Relaxed structures: P63mc KSnAs(10-10) on Fm-3m SrS(100)

1 cell of KSnAs(10-10) on 3 of SrS(100), with [1-210] along [011]; the film is strained by +3.4% and +0.7% in the plane and −0.9% along its normal. The learned potential PET-MAD placed the film on the substrate, for up to three pairs of terminations. DFT then relaxed up to 6 Å on each side of the interface, with the rest of the substrate held and the rest of the film rigid, and the same atoms of each slab alone.

The interface (14 As, 14 K, 18 S, 14 Sn and 18 Sr atoms), relaxed in r2SCAN+rVV10:
78
Lattice="4.2603 0 0 0 12.7808 0 0 0 53.76" pbc="T T F"
S 0.004 0.003 6.629
S 0.004 4.264 6.629
S 0.004 8.524 6.629
Sr 2.134 2.133 6.675
Sr 2.134 6.393 6.675
Sr 2.134 10.653 6.675
Sr 0.005 0.004 9.617
S 2.133 2.134 9.632
Sr 0.005 4.264 9.617
S 2.133 6.395 9.632
Sr 0.005 8.524 9.617
S 2.133 10.655 9.632
S 0 0 12.639
Sr 2.13 2.13 12.639
S 0 4.26 12.639
Sr 2.13 6.39 12.639
S 0 8.521 12.639
Sr 2.13 10.651 12.639
Sr 0 0 15.651
S 2.13 2.13 15.651
Sr 0 4.26 15.651
S 2.13 6.39 15.651
Sr 0 8.521 15.651
S 2.13 10.651 15.651
Sr 2.116 2.152 18.564
S 4.257 12.779 18.598
S 4.247 4.263 18.667
Sr 2.128 6.421 18.742
S 0.008 8.511 18.749
Sr 2.139 10.586 18.681
S 2.052 2.129 21.478
Sr 0.008 12.738 21.454
Sr 4.204 4.29 21.666
S 2.182 10.711 21.686
S 2.119 6.352 21.791
Sr 0.079 8.518 22.035
Sn 1.713 1.632 24.042
As 3.809 3.188 24.711
K 3.428 11.339 24.735
K 1.611 5.721 25.221
As 1.335 9.101 25.419
Sn 3.527 8.051 26.81
Sn 3.724 1.745 27.061
K 1.501 11.505 27.949
As 1.574 3.124 28.063
K 3.644 5.342 29.182
As 3.646 9.438 29.183
Sn 1.515 8.14 30.341
Sn 1.515 1.749 30.403
As 3.645 3.047 31.561
K 3.646 11.732 31.562
K 1.514 5.342 32.719
As 1.516 9.438 32.72
Sn 3.645 1.749 33.94
Sn 3.645 8.14 33.878
As 1.515 3.047 35.098
K 1.516 11.732 35.099
K 3.644 5.342 36.256
As 3.646 9.438 36.257
Sn 1.515 8.14 37.415
Sn 1.515 1.749 37.477
As 3.645 3.047 38.635
K 3.646 11.732 38.636
K 1.514 5.342 39.793
As 1.516 9.438 39.794
Sn 3.645 1.749 41.014
Sn 3.645 8.14 40.952
As 1.515 3.047 42.172
K 1.516 11.732 42.173
As 3.649 9.459 43.309
K 3.646 5.17 43.494
Sn 1.521 8.099 44.425
Sn 1.508 1.713 44.536
As 3.638 2.749 45.83
K 3.63 11.988 46.051
As 1.494 9.452 46.831
K 1.508 4.768 47.119
Sn 3.62 7.827 47.126

The strained slab of P63mc KSnAs(10-10) alone (14 As, 14 K and 14 Sn atoms), relaxed in r2SCAN+rVV10:
42
Lattice="4.2603 0 0 0 12.7808 0 0 0 36" pbc="T T F"
Sn 1.498 1.374 6.513
K 3.628 11.09 6.55
As 3.628 3.01 6.851
K 1.498 5.495 7.692
As 1.498 9.056 7.818
Sn 3.628 8.069 9.145
Sn 3.628 1.654 9.283
K 1.5 11.503 10.165
As 1.498 3.059 10.363
K 3.628 5.312 11.515
As 3.63 9.408 11.516
Sn 1.499 1.719 12.736
Sn 1.499 8.11 12.674
As 3.629 3.016 13.893
K 3.63 11.701 13.895
K 1.498 5.312 15.052
As 1.5 9.408 15.053
Sn 3.629 8.11 16.211
Sn 3.629 1.719 16.273
As 1.498 3.016 17.43
K 1.5 11.701 17.432
K 3.628 5.312 18.589
As 3.63 9.408 18.59
Sn 1.499 8.11 19.748
Sn 1.499 1.719 19.81
As 3.629 3.016 20.967
K 3.63 11.701 20.969
K 1.498 5.312 22.126
As 1.5 9.408 22.127
Sn 3.629 1.719 23.347
Sn 3.629 8.11 23.285
As 1.498 3.016 24.504
K 1.5 11.701 24.506
As 3.632 9.429 25.642
K 3.629 5.139 25.827
Sn 1.505 8.069 26.757
Sn 1.491 1.682 26.869
As 3.622 2.719 28.162
K 3.614 11.958 28.383
As 1.478 9.422 29.164
K 1.491 4.737 29.452
Sn 3.604 7.797 29.459
